Relaxed surfaces of GeSn4Se5 (Pnma)

Miller indices refer to the conventional cell with roughly a = 11.5 Å, b = 20.2 Å, c = 4.6 Å. A slab's termination, or an adsorbate's site, needn't be the most stable one. Unless it was free, the lattice is the bulk crystal's, which may come from another functional.

A (100) slab (4 Ge, 20 Se and 16 Sn atoms), relaxed in r2SCAN+rVV10:
40
Lattice="4.5843 0 0 0 20.2659 0 0 0 23.1253" pbc="T T F"
Sn 1.809 3.019 7.162
Sn 1.809 7.114 7.162
Sn 1.827 11.249 7.248
Sn 1.827 19.15 7.248
Se 4.56 0.971 7.467
Se 4.519 5.066 7.477
Se 4.56 9.162 7.467
Ge 1.71 15.199 7.496
Se 4.565 13.281 7.589
Se 4.565 17.118 7.589
Se 2.305 3.125 9.824
Se 2.305 7.007 9.824
Se 2.254 11.135 9.919
Se 2.254 19.264 9.919
Ge 4.013 5.066 9.958
Se 2.178 15.199 9.983
Sn 4.117 1.044 10.158
Sn 4.117 9.089 10.158
Sn 4.073 13.195 10.286
Sn 4.073 17.204 10.286
Sn 0.511 3.062 12.84
Sn 0.511 7.071 12.84
Sn 0.467 11.177 12.967
Sn 0.467 19.222 12.967
Se 2.407 5.066 13.143
Se 2.33 1.002 13.206
Se 2.33 9.131 13.206
Ge 0.571 15.199 13.167
Se 2.279 13.258 13.301
Se 2.279 17.14 13.301
Se 0.019 3.148 15.536
Se 0.019 6.985 15.536
Ge 2.875 5.066 15.63
Se 0.066 15.199 15.648
Se 0.024 11.104 15.659
Se 0.024 19.295 15.659
Sn 2.757 1.116 15.877
Sn 2.757 9.017 15.877
Sn 2.775 13.152 15.963
Sn 2.775 17.247 15.963

A (210) slab (8 Ge, 40 Se and 32 Sn atoms), relaxed in r2SCAN+rVV10:
80
Lattice="4.5843 0 0 0 42.1105 0 0 0 27.039" pbc="T T F"
Se 4.515 10.812 7.123
Se 2.362 31.867 7.123
Sn 1.92 8.967 7.308
Sn 0.372 30.022 7.308
Se 4.533 6.918 8.237
Se 2.344 27.973 8.237
Sn 1.8 4.877 8.461
Sn 0.492 25.932 8.461
Se 4.564 2.939 9.309
Se 2.313 23.995 9.309
Sn 1.823 0.871 9.644
Sn 0.469 21.926 9.644
Sn 4.44 11.178 9.679
Sn 2.437 32.233 9.679
Se 2.325 9.424 10.01
Se 4.552 30.479 10.01
Se 2.304 20.04 10.533
Se 4.573 41.096 10.533
Ge 4.03 7.454 10.603
Ge 2.847 28.509 10.603
Ge 0.583 18.164 10.939
Ge 1.71 39.219 10.939
Se 2.299 5.608 11.035
Se 4.578 26.664 11.035
Se 2.305 16.323 11.567
Se 4.571 37.378 11.567
Sn 0.446 14.284 11.832
Sn 1.846 35.339 11.832
Sn 4.125 3.689 11.888
Sn 2.751 24.744 11.888
Se 2.257 1.665 12.201
Se 0.035 22.72 12.201
Se 2.332 12.367 12.585
Se 4.545 33.422 12.585
Sn 0.522 10.287 12.874
Sn 1.77 31.342 12.874
Sn 2.799 20.84 13.112
Sn 4.077 41.895 13.112
Se 0.111 18.818 13.337
Se 2.181 39.873 13.337
Se 2.403 8.434 13.702
Se 4.473 29.489 13.702
Sn 0.507 6.412 13.927
Sn 1.785 27.468 13.927
Sn 2.814 16.965 14.165
Sn 4.062 38.021 14.165
Se 0.04 14.885 14.454
Se 2.252 35.94 14.454
Se 2.327 4.532 14.838
Se 4.549 25.588 14.838
Sn 0.459 2.508 15.151
Sn 2.738 12.968 15.207
Sn 1.833 23.563 15.151
Sn 4.138 34.023 15.207
Se 0.013 10.929 15.472
Se 2.279 31.984 15.472
Se 2.285 0.588 16.004
Se 0.007 21.644 16.004
Ge 2.875 9.088 16.1
Ge 4.002 30.143 16.1
Ge 1.738 19.798 16.436
Ge 0.555 40.853 16.436
Se 0.012 7.212 16.506
Se 2.28 28.267 16.506
Se 0.033 17.829 17.029
Se 2.26 38.884 17.029
Sn 2.761 5.326 17.395
Sn 2.148 16.074 17.36
Sn 4.115 26.381 17.395
Sn 0.144 37.13 17.36
Se 0.02 3.257 17.73
Se 2.272 24.313 17.73
Sn 2.785 1.32 18.578
Sn 4.092 22.375 18.578
Se 2.24 20.334 18.802
Se 0.052 41.389 18.802
Sn 4.212 18.285 19.731
Sn 2.664 39.341 19.731
Se 2.222 16.44 19.916
Se 0.07 37.495 19.916
